Relaxed structures: Cmcm BaPd(010) on F-43m BAs(110)

3 cells of BaPd(010) on 4 of BAs(110), with [001] along [001]; the film is strained by +3.7% and +2.6% in the plane and −4.6% along its normal. The learned potential PET-MAD placed the film on the substrate, for up to three pairs of terminations. DFT then relaxed up to 6 Å on each side of the interface, with the rest of the substrate held and the rest of the film rigid, and the same atoms of each slab alone.

The interface (56 As, 56 B, 12 Ba and 12 Pd atoms), relaxed in r2SCAN+rVV10:
136
Lattice="0 4.7805 0 -13.5212 0 0 0 0 48" pbc="T T F"
As -10.144 1.116 7.446
As -6.764 1.116 7.446
As -3.384 1.116 7.446
As -0.004 1.116 7.446
B -11.834 2.119 7.973
B -8.454 2.119 7.973
B -5.073 2.119 7.973
B -1.693 2.119 7.973
As -11.831 3.611 9.287
As -8.451 3.611 9.287
As -5.071 3.611 9.287
As -1.69 3.611 9.287
B -10.142 4.776 9.272
B -6.762 4.776 9.272
B -3.381 4.776 9.272
B -0.001 4.776 9.272
As -13.519 1.188 10.973
As -10.138 1.188 10.973
As -6.758 1.188 10.973
As -3.378 1.188 10.973
B -11.829 2.383 10.99
B -8.448 2.383 10.99
B -5.068 2.383 10.99
B -1.688 2.383 10.99
B -10.141 0 12.666
B -6.761 0 12.666
B -3.38 0 12.666
B 0 0 12.666
As -11.831 3.585 12.666
As -8.451 3.585 12.666
As -5.07 3.585 12.666
As -1.69 3.585 12.666
As -10.141 1.195 14.356
As -6.761 1.195 14.356
As -3.38 1.195 14.356
As 0 1.195 14.356
B -11.831 2.39 14.356
B -8.451 2.39 14.356
B -5.07 2.39 14.356
B -1.69 2.39 14.356
B -10.141 0 16.046
B -6.761 0 16.046
B -3.38 0 16.046
B 0 0 16.046
As -11.831 3.585 16.046
As -8.451 3.585 16.046
As -5.07 3.585 16.046
As -1.69 3.585 16.046
As -10.141 1.195 17.736
As -6.761 1.195 17.736
As -3.38 1.195 17.736
As 0 1.195 17.736
B -11.831 2.39 17.736
B -8.451 2.39 17.736
B -5.07 2.39 17.736
B -1.69 2.39 17.736
B -10.141 0 19.426
B -6.761 0 19.426
B -3.38 0 19.426
B 0 0 19.426
As -11.831 3.585 19.426
As -8.451 3.585 19.426
As -5.07 3.585 19.426
As -1.69 3.585 19.426
As -10.141 1.195 21.116
As -6.761 1.195 21.116
As -3.38 1.195 21.116
As 0 1.195 21.116
B -11.831 2.39 21.116
B -8.451 2.39 21.116
B -5.07 2.39 21.116
B -1.69 2.39 21.116
B -10.141 0 22.806
B -6.761 0 22.806
B -3.38 0 22.806
B 0 0 22.806
As -11.831 3.585 22.806
As -8.451 3.585 22.806
As -5.07 3.585 22.806
As -1.69 3.585 22.806
As -10.141 1.195 24.497
As -6.761 1.195 24.497
As -3.38 1.195 24.497
As 0 1.195 24.497
B -11.831 2.39 24.497
B -8.451 2.39 24.497
B -5.07 2.39 24.497
B -1.69 2.39 24.497
B -3.381 0.007 26.191
As -11.829 3.575 26.213
As -8.453 3.573 26.214
As -5.067 3.588 26.189
As -1.694 3.588 26.189
B -13.518 4.768 26.17
B -10.141 4.76 26.156
B -6.764 4.766 26.168
As -10.141 1.151 27.871
As -6.76 1.196 27.871
As -3.38 1.201 27.907
As 0.001 1.198 27.873
B -11.818 2.354 27.904
B -8.462 2.352 27.907
B -5.07 2.384 27.854
B -1.69 2.386 27.854
B -10.141 4.436 29.209
B -6.739 4.526 29.253
B -0.018 4.544 29.271
B -3.381 4.712 29.497
As -5.02 3.535 29.634
As -1.734 3.539 29.628
As -11.879 3.532 29.759
As -8.406 3.532 29.767
Ba -10.181 1.192 31.658
Ba -5.659 1.172 31.719
Ba -1.199 1.173 31.72
Pd -12.325 3.55 32.457
Pd -8.037 3.538 32.463
Pd -3.441 3.648 32.795
Pd -7.963 1.148 33.975
Pd -12.417 1.158 33.962
Pd -3.433 1.261 34.074
Ba -10.191 3.578 34.873
Ba -5.744 3.579 34.911
Ba -1.121 3.578 34.905
Ba -12.447 1.188 37.294
Ba -7.939 1.188 37.294
Ba -3.432 1.188 37.294
Pd -10.188 3.581 38.141
Pd -5.68 3.581 38.141
Pd -1.173 3.581 38.141
Pd -10.191 1.192 39.478
Pd -5.684 1.192 39.478
Pd -1.177 1.192 39.478
Ba -12.443 3.581 40.499
Ba -7.935 3.581 40.499
Ba -3.428 3.581 40.499

The strained slab of Cmcm BaPd(010) alone (12 Ba and 12 Pd atoms), relaxed in r2SCAN+rVV10:
24
Lattice="0 4.7805 0 -13.5212 0 0 0 0 22.4" pbc="T T F"
Ba -10.202 1.233 6.754
Ba -5.695 1.233 6.754
Ba -1.188 1.233 6.754
Pd -12.457 3.624 7.774
Pd -7.95 3.624 7.774
Pd -3.443 3.624 7.774
Pd -12.457 1.234 9.106
Pd -7.949 1.234 9.106
Pd -3.442 1.234 9.106
Ba -10.203 3.623 9.987
Ba -5.696 3.623 9.987
Ba -1.189 3.623 9.987
Ba -12.457 1.232 12.413
Ba -7.95 1.232 12.413
Ba -3.443 1.232 12.413
Pd -10.198 3.626 13.261
Pd -5.691 3.626 13.261
Pd -1.184 3.626 13.261
Pd -10.201 1.237 14.597
Pd -5.694 1.237 14.597
Pd -1.187 1.237 14.597
Ba -12.453 3.625 15.618
Ba -7.946 3.625 15.618
Ba -3.439 3.625 15.618
